Relaxed structures from a DFT study of Co on Ru's site at the basal ⟨a⟩ edge dislocation in Ru (P63/mmc)

They can include metastable forms and reference structures, such as a clean host or a free molecule. Learned potentials proposed many of the starting structures, and made any amorphous part.

The defect in the dipole's cell (CoRu743), relaxed in PBEsol with the first 500 atoms held:
744
Lattice="41.8698 0 0 0.0729 25.5336 2.3305 0 0 9.3219" pbc="T T T"
Ru 9.901 5.577 0.554
Ru 15.733 1.311 0.733
Ru 7.262 1.406 0.698
Ru 10.095 1.443 0.69
Ru 12.938 1.419 0.696
Ru 16.022 5.474 0.738
Ru 13.245 5.621 0.669
Ru 26.88 0.746 0.822
Ru 29.653 0.678 0.839
Ru 24.102 0.865 0.804
Ru 21.319 1.009 0.784
Ru 18.534 1.159 0.763
Ru 26.981 4.971 0.786
Ru 24.264 5.072 0.781
Ru 21.541 5.201 0.775
Ru 18.815 5.339 0.767
Ru 8.628 3.496 1.405
Ru 11.547 3.532 1.365
Ru 31.076 15.544 1.428
Ru 28.512 15.559 1.446
Ru 20.036 3.173 1.536
Ru 17.249 3.324 1.504
Ru 14.428 3.473 1.461
Ru 25.691 7.139 1.548
Ru 28.376 7.061 1.546
Ru 28.44 11.312 1.517
Ru 25.809 11.398 1.529
Ru 23.187 11.537 1.545
Ru 25.926 15.669 1.498
Ru 23.345 15.846 1.531
Ru 28.304 2.821 1.577
Ru 25.554 2.906 1.566
Ru 22.799 3.031 1.552
Ru 23.013 7.254 1.551
Ru 20.35 7.39 1.56
Ru 17.712 7.539 1.58
Ru 15.136 7.723 1.636
Ru 20.576 11.691 1.563
Ru 17.971 11.848 1.583
Ru 15.368 11.998 1.605
Ru 7.533 12.089 1.621
Ru 10.146 12.115 1.636
Ru 12.755 12.094 1.623
Ru 20.738 16.004 1.55
Ru 18.112 16.15 1.561
Ru 4.835 16.262 1.568
Ru 7.493 16.35 1.574
Ru 15.468 16.273 1.569
Ru 10.153 16.38 1.577
Ru 12.812 16.356 1.575
Ru 12.62 7.874 1.74
Ru 10.159 7.818 1.769
Ru 11.422 5.6 2.842
Ru 8.68 5.588 2.918
Ru 28.592 17.646 2.932
Ru 31.086 17.719 2.886
Ru 33.555 17.657 2.933
Ru 8.665 1.425 3.028
Ru 11.523 1.447 3.008
Ru 14.332 1.374 3.049
Ru 28.467 13.443 3.032
Ru 26.085 17.808 3.018
Ru 36.075 17.835 3.034
Ru 25.491 0.802 3.143
Ru 22.711 0.936 3.125
Ru 19.927 1.083 3.104
Ru 17.135 1.235 3.081
Ru 28.34 4.937 3.118
Ru 25.622 5.018 3.114
Ru 22.904 5.135 3.109
Ru 20.179 5.269 3.102
Ru 17.424 5.408 3.087
Ru 14.637 5.551 3.055
Ru 28.409 9.181 3.082
Ru 25.753 9.265 3.088
Ru 23.11 9.389 3.096
Ru 20.483 9.535 3.108
Ru 17.877 9.694 3.126
Ru 25.853 13.541 3.052
Ru 23.251 13.691 3.074
Ru 20.646 13.848 3.094
Ru 18.035 14.002 3.112
Ru 15.413 14.139 3.127
Ru 7.516 14.218 3.138
Ru 12.781 14.225 3.141
Ru 10.149 14.255 3.145
Ru 23.505 17.998 3.076
Ru 38.666 18.003 3.083
Ru 20.871 18.149 3.099
Ru 41.309 18.143 3.099
Ru 2.106 18.274 3.105
Ru 18.208 18.285 3.106
Ru 4.784 18.389 3.108
Ru 15.529 18.399 3.109
Ru 7.47 18.469 3.11
Ru 10.157 18.503 3.111
Ru 12.845 18.476 3.11
Ru 23.964 22.217 3.147
Ru 21.185 22.365 3.122
Ru 1.918 22.499 3.104
Ru 18.419 22.509 3.104
Ru 4.67 22.621 3.091
Ru 15.664 22.633 3.09
Ru 7.418 22.709 3.08
Ru 10.166 22.745 3.076
Ru 12.916 22.717 3.08
Ru 28.269 0.706 3.165
Ru 15.295 9.866 3.158
Ru 7.577 9.971 3.202
Ru 10.145 9.992 3.228
Ru 12.716 9.982 3.209
Ru 26.804 22.048 3.212
Ru 35.439 22.073 3.187
Ru 29.651 22.044 3.258
Ru 32.563 22.01 3.283
Ru 10.095 3.496 3.707
Ru 12.965 3.523 3.729
Ru 15.847 3.402 3.819
Ru 7.219 3.535 3.766
Ru 29.798 15.538 3.765
Ru 32.359 15.541 3.765
Ru 27.219 15.601 3.803
Ru 24.638 15.758 3.849
Ru 6.004 24.78 3.836
Ru 14.339 24.794 3.835
Ru 8.776 24.852 3.818
Ru 11.563 24.857 3.816
Ru 26.929 2.857 3.902
Ru 24.178 2.965 3.89
Ru 21.42 3.101 3.875
Ru 18.645 3.248 3.851
Ru 27.032 7.095 3.877
Ru 24.351 7.192 3.88
Ru 21.679 7.32 3.885
Ru 19.028 7.463 3.896
Ru 16.419 7.627 3.931
Ru 27.124 11.348 3.852
Ru 24.496 11.463 3.868
Ru 21.881 11.614 3.884
Ru 19.273 11.769 3.903
Ru 16.671 11.926 3.925
Ru 14.065 12.057 3.946
Ru 22.046 15.927 3.871
Ru 19.427 16.079 3.886
Ru 3.511 16.205 3.895
Ru 16.792 16.215 3.895
Ru 6.163 16.311 3.901
Ru 14.141 16.321 3.902
Ru 8.823 16.374 3.906
Ru 11.482 16.376 3.906
Ru 25.163 20.055 3.914
Ru 37.018 20.067 3.911
Ru 22.414 20.2 3.89
Ru 39.795 20.197 3.889
Ru 0.649 20.329 3.881
Ru 19.677 20.339 3.882
Ru 3.369 20.455 3.876
Ru 16.955 20.466 3.876
Ru 6.086 20.557 3.871
Ru 8.803 20.618 3.868
Ru 11.521 20.618 3.868
Ru 14.239 20.567 3.871
Ru 25.485 24.225 3.919
Ru 22.684 24.381 3.895
Ru 19.899 24.53 3.872
Ru 17.116 24.674 3.852
Ru 13.884 7.835 4.021
Ru 8.841 12.116 3.961
Ru 11.449 12.112 3.962
Ru 34.244 19.921 3.964
Ru 28.156 19.956 4.011
Ru 28.278 24.123 3.964
Ru 31.118 24.094 3.968
Ru 8.9 7.882 4.086
Ru 11.399 7.853 4.086
Ru 30.942 19.965 4.109
Ru 10.269 5.571 5.209
Ru 29.826 17.681 5.232
Ru 32.326 17.655 5.23
Ru 13.051 5.58 5.301
Ru 27.34 17.704 5.299
Ru 34.816 17.721 5.333
Ru 21.319 1.009 5.445
Ru 18.533 1.158 5.423
Ru 15.732 1.314 5.398
Ru 7.263 1.408 5.362
Ru 10.099 1.441 5.35
Ru 12.938 1.415 5.354
Ru 26.981 4.971 5.446
Ru 24.264 5.072 5.442
Ru 21.542 5.2 5.436
Ru 18.805 5.34 5.428
Ru 16.055 5.485 5.403
Ru 27.08 9.217 5.416
Ru 24.429 9.324 5.422
Ru 21.794 9.461 5.431
Ru 19.177 9.613 5.447
Ru 29.773 13.424 5.356
Ru 27.157 13.481 5.372
Ru 24.552 13.614 5.393
Ru 21.949 13.77 5.415
Ru 19.341 13.926 5.434
Ru 24.804 17.913 5.388
Ru 37.364 17.922 5.394
Ru 22.193 18.076 5.422
Ru 39.986 18.074 5.423
Ru 0.77 18.21 5.434
Ru 19.542 18.219 5.433
Ru 3.444 18.335 5.437
Ru 16.87 18.346 5.438
Ru 6.126 18.435 5.439
Ru 14.188 18.442 5.44
Ru 8.813 18.493 5.441
Ru 11.502 18.498 5.441
Ru 0.54 22.431 5.442
Ru 19.799 22.439 5.442
Ru 3.295 22.563 5.428
Ru 17.041 22.574 5.428
Ru 6.044 22.671 5.416
Ru 8.793 22.734 5.408
Ru 11.54 22.739 5.406
Ru 14.29 22.681 5.415
Ru 26.879 0.745 5.482
Ru 29.655 0.68 5.501
Ru 24.102 0.865 5.465
Ru 16.585 9.782 5.469
Ru 14.003 9.938 5.516
Ru 16.725 14.076 5.45
Ru 6.198 14.183 5.463
Ru 8.833 14.246 5.474
Ru 14.098 14.19 5.466
Ru 11.465 14.251 5.474
Ru 25.371 22.137 5.498
Ru 36.843 22.145 5.501
Ru 22.573 22.291 5.466
Ru 8.864 9.995 5.552
Ru 11.425 9.997 5.553
Ru 28.251 22.013 5.587
Ru 31.119 22.04 5.611
Ru 33.997 21.997 5.553
Ru 8.654 3.524 6.037
Ru 11.563 3.492 6.06
Ru 14.411 3.491 6.104
Ru 31.078 15.544 6.089
Ru 28.507 15.555 6.109
Ru 10.173 24.868 6.145
Ru 28.303 2.821 6.237
Ru 25.555 2.905 6.227
Ru 22.8 3.03 6.213
Ru 20.034 3.174 6.195
Ru 17.253 3.323 6.17
Ru 25.691 7.139 6.209
Ru 28.375 7.061 6.207
Ru 23.013 7.254 6.212
Ru 20.35 7.39 6.219
Ru 17.717 7.541 6.242
Ru 28.44 11.312 6.177
Ru 25.809 11.4 6.19
Ru 23.187 11.538 6.206
Ru 20.576 11.691 6.224
Ru 17.971 11.849 6.244
Ru 25.928 15.674 6.16
Ru 23.345 15.846 6.192
Ru 20.739 16.005 6.21
Ru 18.112 16.15 6.222
Ru 4.835 16.262 6.229
Ru 7.493 16.349 6.235
Ru 15.468 16.273 6.23
Ru 10.152 16.38 6.238
Ru 12.812 16.356 6.235
Ru 23.795 20.131 6.23
Ru 38.414 20.13 6.224
Ru 21.04 20.27 6.215
Ru 41.158 20.264 6.215
Ru 2.01 20.394 6.209
Ru 18.316 20.404 6.209
Ru 4.727 20.509 6.204
Ru 15.597 20.52 6.204
Ru 7.445 20.594 6.2
Ru 10.162 20.626 6.198
Ru 12.879 20.6 6.2
Ru 24.083 24.305 6.236
Ru 21.291 24.456 6.213
Ru 18.507 24.604 6.193
Ru 4.617 24.726 6.174
Ru 15.727 24.736 6.174
Ru 7.388 24.823 6.159
Ru 12.949 24.831 6.153
Ru 15.139 7.734 6.302
Ru 15.369 11.998 6.266
Ru 7.533 12.088 6.28
Ru 10.145 12.115 6.297
Ru 12.755 12.094 6.286
Ru 26.579 19.988 6.261
Ru 35.618 19.996 6.271
Ru 29.694 24.09 6.309
Ru 32.552 24.109 6.29
Ru 26.886 24.164 6.268
Ru 10.139 7.82 6.431
Ru 12.633 7.89 6.387
Ru 32.526 19.946 6.404
Ru 29.79 19.934 6.478
Ru 8.727 5.606 7.514
Ru 31.066 17.72 7.548
Ru 11.46 5.591 7.553
Ru 33.562 17.645 7.607
Ru 28.604 17.662 7.579
Ru 17.135 1.237 7.741
Ru 8.673 1.441 7.674
Ru 11.529 1.432 7.689
Ru 14.325 1.382 7.705
Ru 14.614 5.551 7.693
Ru 28.409 9.181 7.743
Ru 25.753 9.266 7.749
Ru 28.466 13.443 7.695
Ru 25.854 13.541 7.713
Ru 23.251 13.691 7.735
Ru 26.087 17.817 7.684
Ru 36.074 17.832 7.694
Ru 23.509 18.001 7.739
Ru 38.669 18.001 7.742
Ru 7.418 22.709 7.742
Ru 10.167 22.744 7.737
Ru 12.915 22.716 7.74
Ru 28.265 0.705 7.822
Ru 25.493 0.8 7.807
Ru 22.712 0.935 7.785
Ru 19.926 1.083 7.765
Ru 28.34 4.937 7.779
Ru 25.622 5.018 7.775
Ru 22.904 5.135 7.77
Ru 20.178 5.269 7.763
Ru 17.427 5.41 7.752
Ru 23.109 9.389 7.757
Ru 20.483 9.535 7.768
Ru 17.878 9.694 7.788
Ru 15.296 9.871 7.82
Ru 20.646 13.849 7.755
Ru 18.035 14.002 7.772
Ru 15.413 14.14 7.789
Ru 7.516 14.219 7.8
Ru 12.781 14.225 7.801
Ru 10.149 14.255 7.806
Ru 20.871 18.149 7.758
Ru 41.309 18.143 7.761
Ru 2.105 18.275 7.767
Ru 18.207 18.285 7.767
Ru 4.785 18.389 7.769
Ru 15.53 18.399 7.77
Ru 7.469 18.47 7.771
Ru 10.158 18.503 7.772
Ru 12.845 18.476 7.771
Ru 23.968 22.215 7.813
Ru 21.182 22.366 7.782
Ru 1.919 22.499 7.765
Ru 18.419 22.508 7.765
Ru 4.671 22.622 7.751
Ru 15.664 22.633 7.752
Ru 7.572 9.978 7.861
Ru 10.147 9.992 7.889
Ru 12.711 9.979 7.872
Ru 32.588 22.04 7.914
Ru 26.789 22.065 7.855
Ru 35.429 22.061 7.863
Ru 29.669 22.006 7.952
Ru 7.233 3.523 8.403
Ru 10.09 3.501 8.373
Ru 12.978 3.547 8.415
Ru 29.799 15.545 8.422
Ru 32.359 15.534 8.429
Ru 21.419 3.101 8.536
Ru 18.647 3.249 8.515
Ru 15.836 3.402 8.469
Ru 27.032 7.094 8.539
Ru 24.351 7.193 8.541
Ru 21.679 7.32 8.545
Ru 27.124 11.346 8.514
Ru 24.496 11.464 8.529
Ru 21.881 11.613 8.545
Ru 27.218 15.601 8.463
Ru 24.641 15.761 8.508
Ru 22.045 15.927 8.533
Ru 19.428 16.078 8.547
Ru 39.789 20.197 8.549
Ru 0.649 20.33 8.542
Ru 19.678 20.338 8.543
Ru 3.37 20.455 8.537
Ru 16.956 20.466 8.537
Ru 6.086 20.557 8.532
Ru 8.803 20.615 8.529
Ru 11.521 20.622 8.529
Ru 14.238 20.566 8.532
Ru 19.899 24.531 8.533
Ru 17.116 24.675 8.513
Ru 6.003 24.781 8.498
Ru 8.778 24.85 8.479
Ru 14.338 24.793 8.495
Ru 11.565 24.858 8.479
Ru 26.929 2.857 8.563
Ru 24.178 2.964 8.551
Ru 19.03 7.463 8.559
Ru 16.42 7.631 8.595
Ru 19.273 11.769 8.564
Ru 16.671 11.928 8.587
Ru 8.841 12.112 8.62
Ru 11.449 12.118 8.625
Ru 14.064 12.053 8.607
Ru 3.511 16.204 8.556
Ru 16.792 16.216 8.557
Ru 6.163 16.312 8.562
Ru 14.141 16.32 8.564
Ru 8.823 16.373 8.567
Ru 11.483 16.377 8.567
Ru 27.972 19.916 8.646
Ru 34.109 19.956 8.64
Ru 25.195 20.064 8.578
Ru 37.046 20.061 8.569
Ru 22.405 20.2 8.551
Ru 28.279 24.119 8.621
Ru 31.122 24.092 8.628
Ru 25.484 24.228 8.584
Ru 22.684 24.38 8.554
Ru 13.888 7.837 8.66
Ru 8.905 7.877 8.739
Ru 11.405 7.865 8.753
Ru 31.312 19.96 8.766
Ru 29.821 17.669 9.887
Ru 32.321 17.66 9.899
Ru 29.773 13.418 10.015
Ru 27.158 13.485 10.033
Ru 27.336 17.702 9.981
Ru 34.813 17.72 9.978
Ru 24.803 17.91 10.046
Ru 27.08 9.218 10.076
Ru 24.429 9.323 10.083
Ru 21.794 9.461 10.093
Ru 19.177 9.613 10.107
Ru 16.581 9.779 10.133
Ru 24.551 13.611 10.053
Ru 21.949 13.771 10.076
Ru 19.341 13.926 10.095
Ru 16.725 14.075 10.112
Ru 6.198 14.181 10.124
Ru 8.833 14.248 10.134
Ru 11.465 14.249 10.136
Ru 14.098 14.192 10.126
Ru 37.364 17.924 10.055
Ru 22.192 18.076 10.081
Ru 39.985 18.074 10.086
Ru 0.77 18.21 10.094
Ru 19.542 18.219 10.095
Ru 3.444 18.335 10.098
Ru 16.87 18.346 10.099
Ru 6.126 18.434 10.101
Ru 14.188 18.444 10.101
Ru 8.813 18.495 10.102
Ru 11.502 18.497 10.102
Ru 22.571 22.291 10.124
Ru 0.54 22.431 10.102
Ru 19.8 22.439 10.104
Ru 3.295 22.563 10.089
Ru 17.041 22.575 10.089
Ru 6.044 22.671 10.077
Ru 8.793 22.735 10.068
Ru 11.541 22.739 10.069
Ru 14.289 22.68 10.076
Ru 14.004 9.938 10.177
Ru 8.863 10.001 10.21
Ru 11.424 9.991 10.218
Ru 28.238 21.991 10.223
Ru 33.982 22.011 10.238
Ru 25.381 22.137 10.17
Ru 36.852 22.145 10.153
Ru 31.124 22.035 10.268
Ru 4.617 24.724 10.837
Ru 15.725 24.739 10.833
Ru 7.392 24.823 10.816
Ru 12.953 24.833 10.817
Ru 10.167 24.869 10.807
Ru 26.602 19.988 10.945
Ru 35.639 19.993 10.914
Ru 23.791 20.129 10.887
Ru 38.411 20.131 10.888
Ru 21.041 20.27 10.877
Ru 41.159 20.264 10.876
Ru 2.01 20.394 10.87
Ru 18.316 20.404 10.87
Ru 4.728 20.509 10.865
Ru 15.597 20.52 10.865
Ru 7.445 20.593 10.861
Ru 10.162 20.626 10.859
Ru 12.88 20.6 10.861
Ru 26.892 24.157 10.934
Ru 24.082 24.303 10.898
Ru 21.292 24.456 10.874
Ru 18.506 24.604 10.854
Ru 29.687 24.105 10.951
Ru 32.544 24.093 10.967
Ru 29.75 19.946 11.086
Ru 32.478 19.928 11.131
Ru 4.47 1.298 0.74
Ru 4.169 5.471 0.748
Ru 7.101 5.578 0.681
Ru 32.441 0.685 0.838
Ru 35.216 0.753 0.819
Ru 37.989 0.872 0.801
Ru 40.766 1.011 0.782
Ru 1.674 1.151 0.763
Ru 29.7 4.915 0.788
Ru 32.418 4.92 0.787
Ru 35.138 4.978 0.785
Ru 37.851 5.08 0.777
Ru 40.565 5.204 0.772
Ru 1.423 5.336 0.768
Ru 0.186 3.173 1.536
Ru 2.961 3.311 1.513
Ru 5.786 3.47 1.456
Ru 31.065 7.032 1.546
Ru 33.755 7.065 1.547
Ru 36.448 7.145 1.545
Ru 39.114 7.258 1.548
Ru 31.073 11.28 1.511
Ru 33.707 11.315 1.517
Ru 36.34 11.403 1.53
Ru 38.963 11.536 1.545
Ru 33.651 15.554 1.456
Ru 36.231 15.683 1.505
Ru 38.817 15.847 1.534
Ru 31.052 2.791 1.58
Ru 33.802 2.825 1.575
Ru 36.55 2.914 1.565
Ru 39.299 3.038 1.552
Ru 41.768 7.389 1.553
Ru 2.547 7.53 1.575
Ru 5.147 7.697 1.621
Ru 41.576 11.684 1.56
Ru 2.315 11.836 1.58
Ru 4.919 11.983 1.602
Ru 41.429 15.998 1.55
Ru 2.19 16.138 1.56
Ru 7.661 7.888 1.707
Ru 5.595 5.536 3.048
Ru 31.078 13.42 3.021
Ru 33.69 13.445 3.037
Ru 36.602 0.809 3.143
Ru 39.377 0.943 3.123
Ru 0.284 1.081 3.104
Ru 3.07 1.224 3.083
Ru 5.875 1.366 3.051
Ru 31.059 4.91 3.12
Ru 33.775 4.941 3.115
Ru 36.493 5.028 3.11
Ru 39.207 5.141 3.107
Ru 0.057 5.272 3.1
Ru 2.802 5.402 3.092
Ru 31.07 9.155 3.08
Ru 33.729 9.184 3.081
Ru 36.388 9.267 3.086
Ru 39.031 9.39 3.095
Ru 41.66 9.528 3.103
Ru 2.403 9.68 3.122
Ru 36.303 13.546 3.054
Ru 38.906 13.689 3.076
Ru 41.513 13.842 3.095
Ru 2.258 13.989 3.111
Ru 4.882 14.127 3.126
Ru 38.25 22.219 3.148
Ru 41.029 22.363 3.12
Ru 31.046 0.668 3.172
Ru 33.831 0.712 3.159
Ru 4.99 9.848 3.152
Ru 4.371 3.387 3.818
Ru 29.758 11.285 3.843
Ru 32.389 11.289 3.843
Ru 34.942 15.606 3.812
Ru 29.679 2.798 3.911
Ru 32.427 2.801 3.909
Ru 35.176 2.866 3.901
Ru 37.921 2.975 3.893
Ru 40.678 3.106 3.879
Ru 1.57 3.244 3.857
Ru 29.72 7.038 3.876
Ru 32.411 7.041 3.876
Ru 35.095 7.098 3.876
Ru 37.786 7.199 3.892
Ru 40.439 7.322 3.896
Ru 1.232 7.457 3.894
Ru 3.853 7.609 3.921
Ru 35.025 11.346 3.854
Ru 37.652 11.465 3.87
Ru 40.271 11.608 3.886
Ru 1.011 11.758 3.901
Ru 3.617 11.913 3.922
Ru 6.224 12.042 3.942
Ru 37.52 15.77 3.852
Ru 40.12 15.925 3.874
Ru 0.872 16.069 3.886
Ru 36.747 24.237 3.919
Ru 39.541 24.384 3.893
Ru 0.449 24.525 3.873
Ru 3.227 24.664 3.855
Ru 6.406 7.809 3.983
Ru 33.954 24.126 3.956
Ru 40.766 1.009 5.444
Ru 1.673 1.153 5.425
Ru 4.469 1.296 5.399
Ru 29.7 4.918 5.449
Ru 32.422 4.918 5.45
Ru 35.136 4.979 5.443
Ru 37.869 5.09 5.449
Ru 40.546 5.215 5.444
Ru 1.419 5.337 5.426
Ru 4.192 5.466 5.408
Ru 6.972 5.611 5.356
Ru 29.739 9.16 5.411
Ru 32.403 9.159 5.412
Ru 35.063 9.22 5.413
Ru 37.73 9.315 5.431
Ru 40.335 9.451 5.437
Ru 1.096 9.601 5.442
Ru 32.381 13.418 5.356
Ru 34.998 13.488 5.376
Ru 37.605 13.616 5.395
Ru 40.209 13.768 5.416
Ru 0.95 13.916 5.434
Ru 3.569 14.061 5.449
Ru 32.443 0.683 5.499
Ru 35.216 0.755 5.481
Ru 37.989 0.87 5.462
Ru 3.698 9.758 5.466
Ru 6.279 9.924 5.505
Ru 39.644 22.292 5.46
Ru 5.776 3.46 6.131
Ru 33.646 15.561 6.115
Ru 31.053 2.792 6.241
Ru 33.803 2.827 6.237
Ru 36.552 2.917 6.222
Ru 39.299 3.036 6.211
Ru 0.182 3.176 6.194
Ru 2.963 3.314 6.17
Ru 31.064 7.032 6.207
Ru 33.765 7.066 6.208
Ru 36.457 7.145 6.207
Co 39.115 7.261 6.209
Ru 41.758 7.388 6.217
Ru 2.539 7.529 6.233
Ru 31.073 11.28 6.172
Ru 33.709 11.315 6.178
Ru 36.342 11.398 6.187
Ru 38.963 11.538 6.205
Ru 41.575 11.683 6.22
Ru 2.314 11.835 6.241
Ru 36.232 15.682 6.165
Ru 38.817 15.846 6.194
Ru 41.429 15.999 6.211
Ru 2.189 16.138 6.222
Ru 38.146 24.309 6.235
Ru 40.93 24.453 6.213
Ru 1.839 24.596 6.194
Ru 5.145 7.695 6.281
Ru 4.919 11.983 6.263
Ru 35.342 24.168 6.268
Ru 7.667 7.878 6.38
Ru 3.07 1.223 7.744
Ru 5.871 1.364 7.714
Ru 39.208 5.151 7.745
Ru 5.575 5.539 7.726
Ru 31.069 9.155 7.74
Ru 33.73 9.184 7.743
Ru 36.387 9.268 7.747
Ru 39.031 9.382 7.734
Ru 31.076 13.42 7.682
Ru 33.689 13.444 7.696
Ru 36.302 13.542 7.714
Ru 38.906 13.692 7.736
Ru 31.051 0.667 7.833
Ru 33.827 0.712 7.823
Ru 36.602 0.813 7.801
Ru 39.377 0.939 7.783
Ru 0.284 1.084 7.764
Ru 31.059 4.91 7.78
Ru 33.776 4.941 7.778
Ru 36.493 5.026 7.772
Ru 0.057 5.27 7.762
Ru 2.804 5.401 7.751
Ru 41.66 9.529 7.766
Ru 2.402 9.681 7.783
Ru 4.99 9.845 7.812
Ru 41.514 13.839 7.756
Ru 2.258 13.989 7.771
Ru 4.883 14.127 7.787
Ru 38.254 22.22 7.804
Ru 41.028 22.36 7.781
Ru 37.928 2.975 8.548
Ru 40.671 3.106 8.535
Ru 1.573 3.243 8.515
Ru 4.363 3.387 8.487
Ru 29.72 7.039 8.537
Ru 32.41 7.04 8.536
Ru 35.095 7.1 8.536
Ru 37.785 7.198 8.524
Ru 40.44 7.321 8.529
Ru 29.757 11.287 8.503
Ru 32.389 11.287 8.504
Ru 35.025 11.35 8.513
Ru 37.656 11.463 8.527
Ru 40.268 11.609 8.543
Ru 34.94 15.608 8.471
Ru 37.522 15.767 8.514
Ru 40.12 15.926 8.534
Ru 0.872 16.069 8.547
Ru 0.449 24.524 8.534
Ru 3.228 24.664 8.515
Ru 29.679 2.798 8.57
Ru 32.426 2.8 8.571
Ru 35.176 2.865 8.561
Ru 1.234 7.457 8.552
Ru 3.854 7.607 8.582
Ru 1.011 11.759 8.561
Ru 3.617 11.911 8.582
Ru 6.223 12.046 8.604
Ru 33.956 24.128 8.621
Ru 36.747 24.234 8.578
Ru 39.541 24.384 8.554
Ru 6.409 7.81 8.658
Ru 32.381 13.422 10.019
Ru 34.999 13.484 10.035
Ru 29.739 9.159 10.072
Ru 32.401 9.162 10.071
Ru 35.062 9.22 10.077
Ru 37.713 9.326 10.08
Ru 40.346 9.459 10.089
Ru 1.098 9.604 10.105
Ru 3.698 9.762 10.125
Ru 37.604 13.616 10.056
Ru 40.209 13.767 10.076
Ru 0.95 13.916 10.094
Ru 3.569 14.062 10.11
Ru 39.641 22.29 10.124
Ru 6.282 9.922 10.167
Ru 35.347 24.171 10.926
Ru 38.145 24.309 10.895
Ru 40.93 24.453 10.874
Ru 1.838 24.595 10.855
